Relaxed structures: Fm-3m Ag(100) on Pm-3m KZnF3(100)

2 cells of Ag(100) on 1 of KZnF3(100), with [010] along [010]; the film is strained by −1.2% and −1.2% in the plane and +1.6% along its normal. The learned potential PET-MAD placed the film on the substrate, for up to three pairs of terminations. DFT then relaxed up to 6 Å on each side of the interface, with the rest of the substrate held and the rest of the film rigid, and the same atoms of each slab alone.

The interface (Ag12F15K5Zn5), relaxed in r2SCAN+rVV10:
37
Lattice="4.0344 0 0 0 4.0344 0 0 0 44.8" pbc="T T F"
F 2.012 2.016 6.937
K 4.032 4.032 7.106
Zn 2.014 2.017 8.931
F 2.014 0 8.974
F 4.032 2.014 8.974
F 2.016 2.016 10.96
K 4.033 4.03 10.996
F 2.017 0 12.976
F 0 2.017 12.976
Zn 2.017 2.017 12.976
K 0 0 14.993
F 2.017 2.017 14.993
F 2.017 0 17.01
F 0 2.017 17.01
Zn 2.017 2.017 17.01
K 0 0 19.027
F 2.017 2.017 19.027
F 2.018 0 21.039
F 0.001 2.017 21.039
Zn 2.018 2.017 21.043
K 0.005 0.001 23.043
F 2.019 2.016 23.058
F 0.003 2.015 24.988
F 2.02 4.033 24.988
Zn 2.02 2.016 25.076
Ag 0.011 2.011 27.538
Ag 2.028 4.028 27.538
Ag 2.028 2.011 29.568
Ag 0.011 4.028 29.589
Ag 0.012 2.01 31.638
Ag 2.03 4.028 31.638
Ag 2.03 2.01 33.702
Ag 0.013 4.027 33.702
Ag 0.01 2.008 35.784
Ag 2.027 4.025 35.784
Ag 2.026 2.009 37.827
Ag 0.009 4.026 37.827

The strained slab of Fm-3m Ag(100) alone (Ag12), relaxed in r2SCAN+rVV10:
12
Lattice="4.0344 0 0 0 4.0344 0 0 0 24" pbc="T T F"
Ag 0.012 2.008 6.836
Ag 2.029 4.025 6.836
Ag 2.029 2.007 8.88
Ag 0.012 4.024 8.88
Ag 0.014 2.007 10.963
Ag 2.031 4.025 10.963
Ag 2.033 2.008 13.038
Ag 0.016 4.025 13.038
Ag 0.013 2.006 15.12
Ag 2.03 4.023 15.12
Ag 2.029 2.007 17.163
Ag 0.012 4.024 17.163

The interface (Ag12F15K5Zn5), relaxed in r2SCAN+rVV10:
37
Lattice="4.0344 0 0 0 4.0344 0 0 0 44.8" pbc="T T F"
Zn 2.01 2.018 6.833
F 4.028 2.02 6.768
F 2.008 4.033 6.765
F 2.013 2.017 8.82
K 4.029 4.034 8.752
F 2.013 0.002 10.832
Zn 2.013 2.019 10.835
F 4.03 2.017 10.83
K 0 0 12.845
F 2.017 2.017 12.845
F 2.017 0 14.862
F 0 2.017 14.862
Zn 2.017 2.017 14.862
K 0 0 16.879
F 2.017 2.017 16.879
F 2.017 0 18.897
F 0 2.017 18.897
Zn 2.017 2.017 18.897
K 0.001 0.001 20.879
F 2.018 2.018 20.909
F 2.019 0.001 22.878
F 0 2.019 22.878
Zn 2.018 2.018 22.937
K 0.003 0.002 24.716
F 2.016 2.019 24.934
Ag 1.991 2.016 27.669
Ag 4.008 4.033 27.869
Ag 4.008 2.016 29.82
Ag 1.991 4.033 29.82
Ag 1.991 2.016 31.871
Ag 4.008 4.033 31.876
Ag 4.008 2.016 33.935
Ag 1.991 4.033 33.935
Ag 1.988 2.014 36.017
Ag 4.005 4.031 36.017
Ag 4.005 2.015 38.06
Ag 1.988 4.032 38.06
